Relaxed structures from a DFT study of the etch step *AgCl + *Cl → AgCl2(g) (the Ag is an adatom, and takes Cl from the terrace) on Ag(111) with 3.5 Cl per nm² on its terrace

They can include metastable forms and reference structures, such as a clean host or a free molecule. Learned potentials proposed many of the starting structures, and made any amorphous part.

A slab (Ag65Cl5), relaxed in r2SCAN+rVV10 with the first 32 atoms held:
70
Lattice="11.5303 0 0 -5.7651 9.9855 0 0 0 22.5" pbc="T T F"
Ag 0 1.664 6
Ag 2.883 1.664 6
Ag 5.765 1.664 6
Ag 8.648 1.664 6
Ag -1.441 4.161 6
Ag 1.441 4.161 6
Ag 4.324 4.161 6
Ag 7.206 4.161 6
Ag -2.883 6.657 6
Ag 0 6.657 6
Ag 2.883 6.657 6
Ag 5.765 6.657 6
Ag -4.324 9.153 6
Ag -1.441 9.153 6
Ag 1.441 9.153 6
Ag 4.324 9.153 6
Ag 1.441 0.832 8.354
Ag 4.324 0.832 8.354
Ag 7.206 0.832 8.354
Ag 10.089 0.832 8.354
Ag 0 3.329 8.354
Ag 2.883 3.329 8.354
Ag 5.765 3.329 8.354
Ag 8.648 3.329 8.354
Ag -1.441 5.825 8.354
Ag 1.441 5.825 8.354
Ag 4.324 5.825 8.354
Ag 7.206 5.825 8.354
Ag -2.883 8.321 8.354
Ag 0 8.321 8.354
Ag 2.883 8.321 8.354
Ag 5.765 8.321 8.354
Ag 2.889 4.994 10.637
Ag 0.007 0 10.707
Ag 1.444 2.481 10.66
Ag 4.329 2.483 10.716
Ag 7.212 2.497 10.69
Ag 10.086 2.489 10.732
Ag -2.887 5.008 10.713
Ag -0.036 5.011 10.682
Ag 5.774 5.01 10.703
Ag -4.31 7.48 10.745
Ag -1.445 7.481 10.728
Ag 1.436 7.497 10.727
Ag 4.326 7.49 10.702
Ag -2.887 9.984 10.728
Ag 0.006 9.982 10.693
Ag 2.891 9.98 10.716
Ag 1.408 4.173 12.874
Ag 5.723 1.7 13.042
Ag -1.4 4.149 13.04
Ag 7.139 4.148 13.004
Ag 4.317 4.174 12.995
Ag 1.459 9.08 13.047
Ag -4.274 9.179 13.048
Ag -1.433 9.217 13.007
Ag 4.298 9.17 13.035
Ag 0.013 1.662 13.056
Ag 2.896 1.691 13.067
Ag 8.699 1.691 13.054
Ag -2.882 6.65 13.129
Ag 0.06 6.62 13.105
Ag 2.899 6.629 13.069
Ag 5.746 6.609 13.084
Cl 7.214 0.8 14.99
Cl 8.579 4.558 15.042
Cl -1.252 7.741 15.05
Cl 5.796 8.368 15.027
Ag 2.693 4.772 15.136
Cl 1.525 2.365 15.257

A slab (Ag65Cl5), relaxed in r2SCAN+rVV10 with the first 32 atoms held:
70
Lattice="11.5303 0 0 -5.7651 9.9855 0 0 0 22.5" pbc="T T F"
Ag 0 1.664 6
Ag 2.883 1.664 6
Ag 5.765 1.664 6
Ag 8.648 1.664 6
Ag -1.441 4.161 6
Ag 1.441 4.161 6
Ag 4.324 4.161 6
Ag 7.206 4.161 6
Ag -2.883 6.657 6
Ag 0 6.657 6
Ag 2.883 6.657 6
Ag 5.765 6.657 6
Ag -4.324 9.153 6
Ag -1.441 9.153 6
Ag 1.441 9.153 6
Ag 4.324 9.153 6
Ag 1.441 0.832 8.354
Ag 4.324 0.832 8.354
Ag 7.206 0.832 8.354
Ag 10.089 0.832 8.354
Ag 0 3.329 8.354
Ag 2.883 3.329 8.354
Ag 5.765 3.329 8.354
Ag 8.648 3.329 8.354
Ag -1.441 5.825 8.354
Ag 1.441 5.825 8.354
Ag 4.324 5.825 8.354
Ag 7.206 5.825 8.354
Ag -2.883 8.321 8.354
Ag 0 8.321 8.354
Ag 2.883 8.321 8.354
Ag 5.765 8.321 8.354
Ag -0.002 0.003 10.716
Ag 2.883 0.004 10.718
Ag -1.44 2.502 10.723
Ag 1.458 2.47 10.692
Ag 4.318 2.486 10.704
Ag 7.204 2.474 10.707
Ag -2.881 5.014 10.701
Ag -0.016 4.993 10.665
Ag 2.881 4.994 10.654
Ag 5.771 5.01 10.682
Ag -4.311 7.478 10.726
Ag -1.453 7.494 10.736
Ag 1.437 7.487 10.725
Ag 4.335 7.498 10.71
Ag 0.013 9.977 10.706
Ag 2.889 9.98 10.691
Ag 1.413 4.176 12.904
Ag 5.813 1.714 13.04
Ag -1.467 4.12 13.038
Ag 4.346 4.174 12.994
Ag 7.198 4.154 12.993
Ag -1.427 9.099 13.024
Ag 1.436 9.133 13.043
Ag 4.362 9.128 13.039
Ag -4.311 9.204 13.018
Ag -0.011 1.66 13.054
Ag 2.881 1.695 13.107
Ag 8.65 1.693 13.055
Ag 2.906 6.639 13.055
Ag 5.722 6.598 13.084
Ag -2.919 6.654 13.109
Ag 0.072 6.669 13.056
Cl 4.527 0.692 15.025
Cl -1.279 5.745 15.04
Cl 2.917 9.955 15.037
Ag 2.767 4.826 15.14
Cl 6.94 7.718 15.065
Cl 1.221 2.616 15.216

A slab (Ag65Cl5), relaxed in r2SCAN+rVV10 with the first 32 atoms held:
70
Lattice="11.5303 0 0 -5.7651 9.9855 0 0 0 22.5" pbc="T T F"
Ag 0 1.664 6
Ag 2.883 1.664 6
Ag 5.765 1.664 6
Ag 8.648 1.664 6
Ag -1.441 4.161 6
Ag 1.441 4.161 6
Ag 4.324 4.161 6
Ag 7.206 4.161 6
Ag -2.883 6.657 6
Ag 0 6.657 6
Ag 2.883 6.657 6
Ag 5.765 6.657 6
Ag -4.324 9.153 6
Ag -1.441 9.153 6
Ag 1.441 9.153 6
Ag 4.324 9.153 6
Ag 1.441 0.832 8.354
Ag 4.324 0.832 8.354
Ag 7.206 0.832 8.354
Ag 10.089 0.832 8.354
Ag 0 3.329 8.354
Ag 2.883 3.329 8.354
Ag 5.765 3.329 8.354
Ag 8.648 3.329 8.354
Ag -1.441 5.825 8.354
Ag 1.441 5.825 8.354
Ag 4.324 5.825 8.354
Ag 7.206 5.825 8.354
Ag -2.883 8.321 8.354
Ag 0 8.321 8.354
Ag 2.883 8.321 8.354
Ag 5.765 8.321 8.354
Ag -0.001 0.015 10.735
Ag 5.755 0.006 10.717
Ag -1.435 2.493 10.71
Ag 1.427 2.487 10.708
Ag 4.32 2.481 10.676
Ag 7.206 2.495 10.697
Ag -0.017 4.996 10.707
Ag 2.889 4.987 10.666
Ag 5.786 5.016 10.679
Ag 8.642 4.99 10.723
Ag -4.32 7.495 10.708
Ag -1.432 7.488 10.698
Ag 1.433 7.48 10.693
Ag 4.326 7.495 10.696
Ag -2.884 9.973 10.736
Ag 2.898 9.979 10.707
Ag 4.331 4.18 12.906
Ag 8.599 1.616 13.02
Ag 2.912 1.656 13.035
Ag -1.428 4.196 13.039
Ag 1.427 4.186 12.987
Ag 7.248 4.171 13.046
Ag -2.909 6.646 13.026
Ag 1.445 9.136 13.01
Ag -4.282 9.181 13.05
Ag 5.769 1.622 13.061
Ag 0.016 1.67 13.111
Ag 0.062 6.648 13.084
Ag 5.754 6.619 13.052
Ag 2.879 6.658 13.065
Ag -1.414 9.175 13.066
Ag 4.269 9.157 13.055
Cl 9.851 2.569 15.029
Cl 5.791 8.36 15.027
Cl 5.734 3.417 15.068
Cl -1.497 7.449 15.051
Ag 2.98 4.795 15.164
Cl 1.961 2.412 15.307

A slab (Ag64Cl3), relaxed in r2SCAN+rVV10 with the first 32 atoms held:
67
Lattice="11.5303 0 0 -5.7651 9.9855 0 0 0 22.5" pbc="T T F"
Ag 0 1.664 6
Ag 2.883 1.664 6
Ag 5.765 1.664 6
Ag 8.648 1.664 6
Ag -1.441 4.161 6
Ag 1.441 4.161 6
Ag 4.324 4.161 6
Ag 7.206 4.161 6
Ag -2.883 6.657 6
Ag 0 6.657 6
Ag 2.883 6.657 6
Ag 5.765 6.657 6
Ag -4.324 9.153 6
Ag -1.441 9.153 6
Ag 1.441 9.153 6
Ag 4.324 9.153 6
Ag 1.441 0.832 8.354
Ag 4.324 0.832 8.354
Ag 7.206 0.832 8.354
Ag 10.089 0.832 8.354
Ag 0 3.329 8.354
Ag 2.883 3.329 8.354
Ag 5.765 3.329 8.354
Ag 8.648 3.329 8.354
Ag -1.441 5.825 8.354
Ag 1.441 5.825 8.354
Ag 4.324 5.825 8.354
Ag 7.206 5.825 8.354
Ag -2.883 8.321 8.354
Ag 0 8.321 8.354
Ag 2.883 8.321 8.354
Ag 5.765 8.321 8.354
Ag -0.003 0.005 10.714
Ag 8.664 0.003 10.713
Ag 1.43 2.492 10.694
Ag 4.327 2.501 10.667
Ag 7.217 2.488 10.686
Ag 10.086 2.495 10.701
Ag -2.875 4.993 10.714
Ag -0.014 4.996 10.72
Ag 2.887 4.99 10.676
Ag 5.762 5.013 10.7
Ag -4.322 7.491 10.711
Ag -1.443 7.492 10.711
Ag 1.426 7.486 10.695
Ag 4.329 7.498 10.69
Ag -2.886 9.968 10.72
Ag -0.016 9.979 10.693
Ag 0.057 1.671 13.038
Ag 2.908 1.695 13.019
Ag 5.754 1.677 13.02
Ag 4.317 4.148 13.033
Ag 7.177 4.142 13.012
Ag -1.439 4.187 13.047
Ag 1.479 4.168 13.021
Ag -2.924 6.622 13.034
Ag 2.876 6.642 13.005
Ag -4.269 9.198 13.043
Ag 1.433 9.157 13.01
Ag 4.259 9.164 13.047
Ag 8.585 1.652 13.058
Ag 0.054 6.642 13.066
Ag 5.746 6.588 13.056
Ag -1.421 9.211 13.067
Cl -1.421 2.478 15.036
Cl -1.489 7.468 15.035
Cl 5.784 8.35 15.002

A slab (Ag64Cl3), relaxed in r2SCAN+rVV10 with the first 32 atoms held:
67
Lattice="11.5303 0 0 -5.7651 9.9855 0 0 0 22.5" pbc="T T F"
Ag 0 1.664 6
Ag 2.883 1.664 6
Ag 5.765 1.664 6
Ag 8.648 1.664 6
Ag -1.441 4.161 6
Ag 1.441 4.161 6
Ag 4.324 4.161 6
Ag 7.206 4.161 6
Ag -2.883 6.657 6
Ag 0 6.657 6
Ag 2.883 6.657 6
Ag 5.765 6.657 6
Ag -4.324 9.153 6
Ag -1.441 9.153 6
Ag 1.441 9.153 6
Ag 4.324 9.153 6
Ag 1.441 0.832 8.354
Ag 4.324 0.832 8.354
Ag 7.206 0.832 8.354
Ag 10.089 0.832 8.354
Ag 0 3.329 8.354
Ag 2.883 3.329 8.354
Ag 5.765 3.329 8.354
Ag 8.648 3.329 8.354
Ag -1.441 5.825 8.354
Ag 1.441 5.825 8.354
Ag 4.324 5.825 8.354
Ag 7.206 5.825 8.354
Ag -2.883 8.321 8.354
Ag 0 8.321 8.354
Ag 2.883 8.321 8.354
Ag 5.765 8.321 8.354
Ag -0.002 0.003 10.708
Ag 2.87 0.014 10.721
Ag 8.659 0.012 10.721
Ag 1.439 2.497 10.717
Ag 4.313 2.501 10.696
Ag 7.212 2.503 10.696
Ag 10.087 2.496 10.717
Ag -0.001 4.977 10.726
Ag 2.883 4.988 10.685
Ag 5.764 4.975 10.716
Ag 8.644 4.99 10.684
Ag -4.327 7.504 10.692
Ag -1.44 7.483 10.673
Ag 1.438 7.484 10.673
Ag 4.326 7.504 10.692
Ag -0.001 9.981 10.676
Ag 5.764 1.631 12.99
Ag -0.002 1.709 13.021
Ag 7.171 4.191 13.05
Ag -2.874 6.672 13.002
Ag 0 6.683 13.032
Ag 2.871 6.673 13.002
Ag 5.765 6.656 13.009
Ag -1.421 9.129 13.027
Ag 1.419 9.13 13.028
Ag 2.91 1.596 13.052
Ag 8.619 1.598 13.051
Ag -1.413 4.213 13.053
Ag 1.412 4.214 13.054
Ag 4.359 4.194 13.052
Ag -4.285 9.106 13.068
Ag 4.282 9.108 13.066
Cl -0.001 0.069 15.025
Cl 2.869 3.291 15.024
Cl 8.657 3.295 15.025

A slab (Ag64Cl3), relaxed in r2SCAN+rVV10 with the first 32 atoms held:
67
Lattice="11.5303 0 0 -5.7651 9.9855 0 0 0 22.5" pbc="T T F"
Ag 0 1.664 6
Ag 2.883 1.664 6
Ag 5.765 1.664 6
Ag 8.648 1.664 6
Ag -1.441 4.161 6
Ag 1.441 4.161 6
Ag 4.324 4.161 6
Ag 7.206 4.161 6
Ag -2.883 6.657 6
Ag 0 6.657 6
Ag 2.883 6.657 6
Ag 5.765 6.657 6
Ag -4.324 9.153 6
Ag -1.441 9.153 6
Ag 1.441 9.153 6
Ag 4.324 9.153 6
Ag 1.441 0.832 8.354
Ag 4.324 0.832 8.354
Ag 7.206 0.832 8.354
Ag 10.089 0.832 8.354
Ag 0 3.329 8.354
Ag 2.883 3.329 8.354
Ag 5.765 3.329 8.354
Ag 8.648 3.329 8.354
Ag -1.441 5.825 8.354
Ag 1.441 5.825 8.354
Ag 4.324 5.825 8.354
Ag 7.206 5.825 8.354
Ag -2.883 8.321 8.354
Ag 0 8.321 8.354
Ag 2.883 8.321 8.354
Ag 5.765 8.321 8.354
Ag 2.876 0.002 10.739
Ag 1.449 2.5 10.695
Ag 4.32 2.5 10.692
Ag 7.204 2.494 10.667
Ag 10.083 2.498 10.675
Ag -2.885 5.008 10.689
Ag 0.01 4.996 10.725
Ag 2.884 4.981 10.702
Ag 5.745 5.001 10.724
Ag -4.316 7.489 10.707
Ag -1.448 7.491 10.696
Ag 1.423 7.487 10.698
Ag 4.334 7.495 10.695
Ag -0.015 9.977 10.691
Ag 2.9 9.975 10.7
Ag 5.768 9.977 10.698
Ag -0.029 1.679 12.992
Ag 5.797 1.662 13.006
Ag 8.638 1.674 13.036
Ag -1.46 4.129 13.023
Ag 7.219 4.128 13.018
Ag -2.909 6.603 13.034
Ag 5.764 6.602 13.049
Ag 2.874 6.671 12.988
Ag -4.294 9.186 13.045
Ag 1.45 9.17 13.021
Ag 2.888 1.637 13.05
Ag 1.387 4.182 13.062
Ag 4.371 4.172 13.058
Ag 0.036 6.653 13.062
Ag -1.411 9.197 13.054
Ag 4.265 9.19 13.066
Cl 2.88 3.345 15.046
Cl -1.502 7.48 15.039
Cl 5.785 8.314 15.023

A slab (Ag65Cl5), relaxed in r2SCAN+rVV10 with the first 32 atoms held:
70
Lattice="11.5303 0 0 -5.7651 9.9855 0 0 0 22.5" pbc="T T F"
Ag 0 1.664 6
Ag 2.883 1.664 6
Ag 5.765 1.664 6
Ag 8.648 1.664 6
Ag -1.441 4.161 6
Ag 1.441 4.161 6
Ag 4.324 4.161 6
Ag 7.206 4.161 6
Ag -2.883 6.657 6
Ag 0 6.657 6
Ag 2.883 6.657 6
Ag 5.765 6.657 6
Ag -4.324 9.153 6
Ag -1.441 9.153 6
Ag 1.441 9.153 6
Ag 4.324 9.153 6
Ag 1.441 0.832 8.354
Ag 4.324 0.832 8.354
Ag 7.206 0.832 8.354
Ag 10.089 0.832 8.354
Ag 0 3.329 8.354
Ag 2.883 3.329 8.354
Ag 5.765 3.329 8.354
Ag 8.648 3.329 8.354
Ag -1.441 5.825 8.354
Ag 1.441 5.825 8.354
Ag 4.324 5.825 8.354
Ag 7.206 5.825 8.354
Ag -2.883 8.321 8.354
Ag 0 8.321 8.354
Ag 2.883 8.321 8.354
Ag 5.765 8.321 8.354
Ag 2.879 0.011 10.696
Ag 5.767 0.013 10.695
Ag 11.519 0.003 10.705
Ag -1.439 2.507 10.718
Ag 1.427 2.485 10.716
Ag 4.317 2.486 10.681
Ag 7.21 2.493 10.715
Ag 0.002 4.989 10.705
Ag 2.888 4.993 10.688
Ag 5.772 5.008 10.677
Ag 8.646 4.991 10.714
Ag -4.316 7.473 10.723
Ag -1.441 7.478 10.688
Ag 1.433 7.472 10.707
Ag 4.329 7.51 10.709
Ag 2.89 9.981 10.693
Ag 4.335 4.155 12.932
Ag 8.583 1.673 13.028
Ag -1.437 4.109 13.03
Ag 1.442 4.183 13.017
Ag 7.24 4.197 13.026
Ag 2.86 6.667 13.027
Ag 1.423 9.146 13.004
Ag -4.307 9.152 13.012
Ag -1.448 9.151 13.011
Ag 2.895 1.626 13.066
Ag 5.747 1.589 13.058
Ag 0.045 1.666 13.059
Ag -2.912 6.703 13.071
Ag 0.037 6.695 13.064
Ag 5.784 6.67 13.059
Ag 4.32 9.123 13.062
Cl 10.021 0.897 15.023
Cl 5.818 3.325 15.047
Cl -1.424 5.746 15.032
Cl 1.862 2.826 15.348
Ag 3.154 4.864 15.374
Cl 4.31 6.984 15.365

A slab (Ag65Cl5), relaxed in r2SCAN+rVV10 with the first 32 atoms held:
70
Lattice="11.5303 0 0 -5.7651 9.9855 0 0 0 22.5" pbc="T T F"
Ag 0 1.664 6
Ag 2.883 1.664 6
Ag 5.765 1.664 6
Ag 8.648 1.664 6
Ag -1.441 4.161 6
Ag 1.441 4.161 6
Ag 4.324 4.161 6
Ag 7.206 4.161 6
Ag -2.883 6.657 6
Ag 0 6.657 6
Ag 2.883 6.657 6
Ag 5.765 6.657 6
Ag -4.324 9.153 6
Ag -1.441 9.153 6
Ag 1.441 9.153 6
Ag 4.324 9.153 6
Ag 1.441 0.832 8.354
Ag 4.324 0.832 8.354
Ag 7.206 0.832 8.354
Ag 10.089 0.832 8.354
Ag 0 3.329 8.354
Ag 2.883 3.329 8.354
Ag 5.765 3.329 8.354
Ag 8.648 3.329 8.354
Ag -1.441 5.825 8.354
Ag 1.441 5.825 8.354
Ag 4.324 5.825 8.354
Ag 7.206 5.825 8.354
Ag -2.883 8.321 8.354
Ag 0 8.321 8.354
Ag 2.883 8.321 8.354
Ag 5.765 8.321 8.354
Ag 2.892 0.002 10.717
Ag 5.755 0.003 10.714
Ag 11.521 0.005 10.707
Ag -1.439 2.492 10.694
Ag 1.428 2.484 10.709
Ag 4.316 2.487 10.678
Ag 7.21 2.493 10.709
Ag 0.008 4.999 10.701
Ag 2.892 4.987 10.689
Ag 5.77 5.004 10.679
Ag 8.639 5 10.713
Ag -1.441 7.489 10.688
Ag 1.439 7.478 10.702
Ag 4.329 7.507 10.71
Ag 7.209 7.479 10.717
Ag 2.888 9.983 10.695
Ag 4.335 4.153 12.933
Ag 5.758 1.601 13.047
Ag 8.6 1.689 13.029
Ag -1.437 4.162 12.997
Ag 1.427 4.18 13.027
Ag 7.256 4.194 13.046
Ag 2.858 6.658 13.026
Ag 1.44 9.145 12.996
Ag -4.325 9.153 13.005
Ag 2.885 1.642 13.059
Ag 0.028 1.685 13.06
Ag 0.032 6.638 13.055
Ag -2.907 6.65 13.063
Ag 5.784 6.663 13.057
Ag 4.319 9.118 13.06
Ag -1.45 9.175 13.063
Cl 10.019 0.872 15.028
Cl 5.796 3.309 15.05
Cl -1.412 7.47 15.071
Cl 1.874 2.794 15.364
Ag 3.15 4.844 15.375
Cl 4.298 6.968 15.362

A slab (Ag65Cl5), relaxed in r2SCAN+rVV10 with the first 32 atoms held:
70
Lattice="11.5303 0 0 -5.7651 9.9855 0 0 0 22.5" pbc="T T F"
Ag 0 1.664 6
Ag 2.883 1.664 6
Ag 5.765 1.664 6
Ag 8.648 1.664 6
Ag -1.441 4.161 6
Ag 1.441 4.161 6
Ag 4.324 4.161 6
Ag 7.206 4.161 6
Ag -2.883 6.657 6
Ag 0 6.657 6
Ag 2.883 6.657 6
Ag 5.765 6.657 6
Ag -4.324 9.153 6
Ag -1.441 9.153 6
Ag 1.441 9.153 6
Ag 4.324 9.153 6
Ag 1.441 0.832 8.354
Ag 4.324 0.832 8.354
Ag 7.206 0.832 8.354
Ag 10.089 0.832 8.354
Ag 0 3.329 8.354
Ag 2.883 3.329 8.354
Ag 5.765 3.329 8.354
Ag 8.648 3.329 8.354
Ag -1.441 5.825 8.354
Ag 1.441 5.825 8.354
Ag 4.324 5.825 8.354
Ag 7.206 5.825 8.354
Ag -2.883 8.321 8.354
Ag 0 8.321 8.354
Ag 2.883 8.321 8.354
Ag 5.765 8.321 8.354
Ag 2.865 0.004 10.718
Ag 5.767 0.012 10.689
Ag -1.43 2.51 10.717
Ag 1.435 2.485 10.71
Ag 4.316 2.482 10.687
Ag 7.196 2.503 10.689
Ag 0.002 4.993 10.707
Ag 2.889 4.991 10.693
Ag 5.774 5.011 10.683
Ag 8.645 4.994 10.707
Ag -4.318 7.491 10.745
Ag -1.44 7.478 10.686
Ag 1.431 7.47 10.708
Ag 4.332 7.501 10.704
Ag 2.895 9.972 10.689
Ag 5.762 9.983 10.701
Ag 4.34 4.152 12.941
Ag -0.016 1.697 13.047
Ag 8.626 1.651 12.997
Ag -1.446 4.107 13.046
Ag 1.438 4.178 13.017
Ag 7.251 4.178 13.024
Ag 2.865 6.665 13.031
Ag -1.434 9.152 13.004
Ag 1.433 9.155 13.012
Ag 4.26 9.151 13.048
Ag 2.903 1.643 13.066
Ag 5.771 1.589 13.057
Ag -2.906 6.689 13.063
Ag 0.043 6.697 13.059
Ag 5.776 6.657 13.062
Ag -4.284 9.144 13.066
Cl 5.849 3.305 15.05
Cl -1.405 5.785 15.036
Cl 5.755 9.98 15.019
Cl 1.891 2.819 15.347
Ag 3.142 4.839 15.389
Cl 4.304 6.911 15.368
